Relaxed point defects in TiBi (P4/nmm)

Each is one defect in a periodic cell, named by the atoms that it adds and removes. Nearby atoms may have rearranged, and its site needn't be the most stable one. Unless it was free, the lattice is the bulk crystal's, which may come from another functional.

One Ti vacancy (Bi24Ti23, net moment 2.7 μB), relaxed in r2SCAN+D4:
47
Lattice="7.06 -3.53 -7.884 14.1199 0 0 3.53 -7.06 7.884" pbc="T T T"
Bi 20.384 -4.317 -5.753
Bi 13.203 -4.432 -5.673
Bi 16.799 -4.436 -5.675
Bi 9.605 -4.321 -5.742
Bi 7.911 -6.173 -2.342
Bi 11.457 -6.19 -2.342
Bi 18.539 -6.17 -2.336
Bi 15.03 -6.149 -2.338
Bi 4.436 -2.651 -2.341
Bi 7.931 -2.654 -2.328
Bi 11.435 -2.677 -2.332
Bi 15.003 -2.636 -2.346
Ti 9.666 -7.933 -0.792
Ti 13.273 -7.91 -0.804
Ti 16.784 -7.919 -0.768
Ti 20.278 -7.935 -0.765
Ti 6.173 -4.412 -0.766
Ti 9.689 -4.425 -0.781
Ti 13.234 -4.413 -0.793
Ti 16.776 -4.4 -0.786
Ti 2.675 -0.896 -0.796
Ti 6.188 -0.888 -0.767
Ti 9.683 -0.903 -0.765
Ti 13.195 -0.914 -0.803
Ti 15.032 -9.705 0.638
Ti 22.023 -9.706 0.639
Ti 7.935 -6.18 0.636
Ti 11.472 -6.156 0.632
Ti 15 -6.148 0.644
Ti 11.467 -2.677 0.65
Ti 14.993 -2.671 0.628
Ti 4.406 -2.646 0.636
Ti 18.527 -9.706 0.709
Ti 18.527 -6.163 0.658
Ti 7.938 -2.66 0.666
Bi 9.799 -8.032 2.147
Bi 13.145 -8.035 2.135
Bi 16.727 -7.914 2.21
Bi 20.318 -7.919 2.214
Bi 9.696 -4.452 2.205
Bi 6.17 -4.414 2.207
Bi 13.234 -4.413 2.206
Bi 16.769 -4.376 2.203
Bi 4.406 -6.177 5.587
Bi 7.966 -6.174 5.551
Bi 11.469 -6.177 5.594
Bi 14.969 -6.184 5.55

One Bi vacancy (Bi23Ti24, net moment 0.4 μB), relaxed in r2SCAN+D4:
47
Lattice="7.06 -3.53 -7.884 14.1199 0 0 3.53 -7.06 7.884" pbc="T T T"
Bi 9.667 -4.41 -5.668
Bi 20.339 -4.401 -5.656
Bi 13.158 -4.362 -5.537
Bi 16.835 -4.349 -5.524
Bi 15.021 -6.17 -2.29
Bi 11.375 -6.12 -2.27
Bi 14.998 -2.648 -2.302
Bi 7.922 -6.052 -2.213
Bi 18.625 -6.105 -2.25
Bi 11.294 -2.654 -2.229
Bi 4.585 -2.638 -2.225
Ti 16.808 -7.95 -0.76
Ti 9.661 -7.933 -0.76
Ti 13.234 -7.943 -0.791
Ti 13.199 -4.392 -0.781
Ti 16.806 -4.386 -0.769
Ti 2.679 -0.906 -0.781
Ti 13.191 -0.913 -0.769
Ti 20.296 -7.941 -0.733
Ti 6.29 -4.298 -0.604
Ti 9.584 -4.302 -0.615
Ti 6.299 -0.989 -0.616
Ti 9.591 -0.994 -0.602
Ti 14.998 -2.652 0.627
Ti 11.472 -9.711 0.654
Ti 14.996 -9.707 0.683
Ti 22.064 -9.705 0.693
Ti 11.474 -6.175 0.68
Ti 14.995 -6.175 0.654
Ti 18.524 -6.179 0.701
Ti 18.525 -9.717 0.796
Ti 7.947 -6.162 0.794
Ti 4.409 -2.654 0.778
Ti 11.473 -2.641 0.776
Ti 7.943 -2.644 1.014
Bi 9.735 -7.964 2.224
Bi 13.23 -7.944 2.185
Bi 16.735 -7.922 2.224
Bi 13.267 -4.417 2.218
Bi 16.72 -4.422 2.228
Bi 20.299 -7.942 2.267
Bi 9.784 -4.46 2.349
Bi 6.112 -4.47 2.36
Bi 4.383 -6.188 5.595
Bi 8.031 -6.235 5.617
Bi 14.908 -6.249 5.625
Bi 11.492 -6.301 5.674

One Ti vacancy (Bi24Ti23, net moment 2.7 μB), relaxed in r2SCAN+rVV10:
47
Lattice="7.0531 -3.5265 -7.7973 14.1061 0 0 3.5265 -7.0531 7.7973" pbc="T T T"
Bi 20.368 -4.312 -5.655
Bi 13.191 -4.427 -5.575
Bi 16.785 -4.43 -5.577
Bi 9.596 -4.316 -5.644
Bi 7.906 -6.167 -2.326
Bi 11.446 -6.182 -2.33
Bi 18.524 -6.164 -2.322
Bi 15.016 -6.144 -2.325
Bi 7.925 -2.651 -2.312
Bi 11.427 -2.673 -2.317
Bi 4.433 -2.648 -2.325
Bi 14.991 -2.635 -2.334
Ti 9.659 -7.926 -0.779
Ti 13.26 -7.904 -0.793
Ti 16.768 -7.911 -0.756
Ti 20.261 -7.927 -0.752
Ti 6.169 -4.407 -0.753
Ti 9.682 -4.419 -0.768
Ti 13.223 -4.409 -0.782
Ti 16.761 -4.397 -0.773
Ti 2.672 -0.894 -0.784
Ti 6.183 -0.887 -0.754
Ti 9.676 -0.901 -0.752
Ti 13.186 -0.912 -0.791
Ti 11.463 -6.148 0.644
Ti 14.981 -2.669 0.64
Ti 15.018 -9.695 0.65
Ti 18.511 -9.696 0.722
Ti 22.004 -9.695 0.652
Ti 7.93 -6.174 0.651
Ti 18.51 -6.158 0.672
Ti 14.986 -6.143 0.657
Ti 7.932 -2.656 0.68
Ti 11.458 -2.672 0.664
Ti 4.403 -2.643 0.651
Bi 13.132 -8.027 2.146
Bi 9.792 -8.024 2.159
Bi 16.713 -7.907 2.221
Bi 20.301 -7.911 2.226
Bi 6.166 -4.409 2.219
Bi 9.689 -4.446 2.217
Bi 13.223 -4.409 2.217
Bi 16.753 -4.373 2.214
Bi 4.404 -6.171 5.513
Bi 7.96 -6.168 5.477
Bi 11.46 -6.171 5.52
Bi 14.956 -6.178 5.476

One Bi vacancy (Bi23Ti24, net moment 0.4 μB), relaxed in r2SCAN+rVV10:
47
Lattice="7.0531 -3.5265 -7.7973 14.1061 0 0 3.5265 -7.0531 7.7973" pbc="T T T"
Bi 9.661 -4.406 -5.589
Bi 20.32 -4.398 -5.577
Bi 13.15 -4.358 -5.463
Bi 16.821 -4.346 -5.451
Bi 15.008 -6.164 -2.296
Bi 11.369 -6.117 -2.277
Bi 18.608 -6.101 -2.257
Bi 14.985 -2.646 -2.308
Bi 7.918 -6.05 -2.224
Bi 11.289 -2.652 -2.24
Bi 4.579 -2.635 -2.234
Ti 9.654 -7.926 -0.768
Ti 13.223 -7.935 -0.797
Ti 16.794 -7.942 -0.768
Ti 13.189 -4.389 -0.788
Ti 16.791 -4.382 -0.776
Ti 2.678 -0.905 -0.788
Ti 13.181 -0.913 -0.776
Ti 20.279 -7.934 -0.742
Ti 6.286 -4.294 -0.618
Ti 9.578 -4.298 -0.628
Ti 6.295 -0.987 -0.629
Ti 9.585 -0.994 -0.617
Ti 11.463 -9.703 0.649
Ti 14.983 -6.169 0.649
Ti 14.985 -2.651 0.622
Ti 14.985 -9.698 0.676
Ti 22.043 -9.697 0.683
Ti 11.464 -6.17 0.673
Ti 18.51 -6.172 0.693
Ti 18.51 -9.707 0.786
Ti 7.941 -6.157 0.784
Ti 4.407 -2.651 0.768
Ti 11.464 -2.64 0.766
Ti 7.938 -2.641 1.001
Bi 9.727 -7.957 2.216
Bi 13.219 -7.937 2.179
Bi 16.722 -7.915 2.216
Bi 13.254 -4.413 2.211
Bi 16.707 -4.417 2.221
Bi 20.283 -7.935 2.258
Bi 6.111 -4.464 2.347
Bi 9.776 -4.455 2.336
Bi 4.381 -6.183 5.503
Bi 8.023 -6.228 5.524
Bi 14.898 -6.243 5.53
Bi 11.484 -6.292 5.577
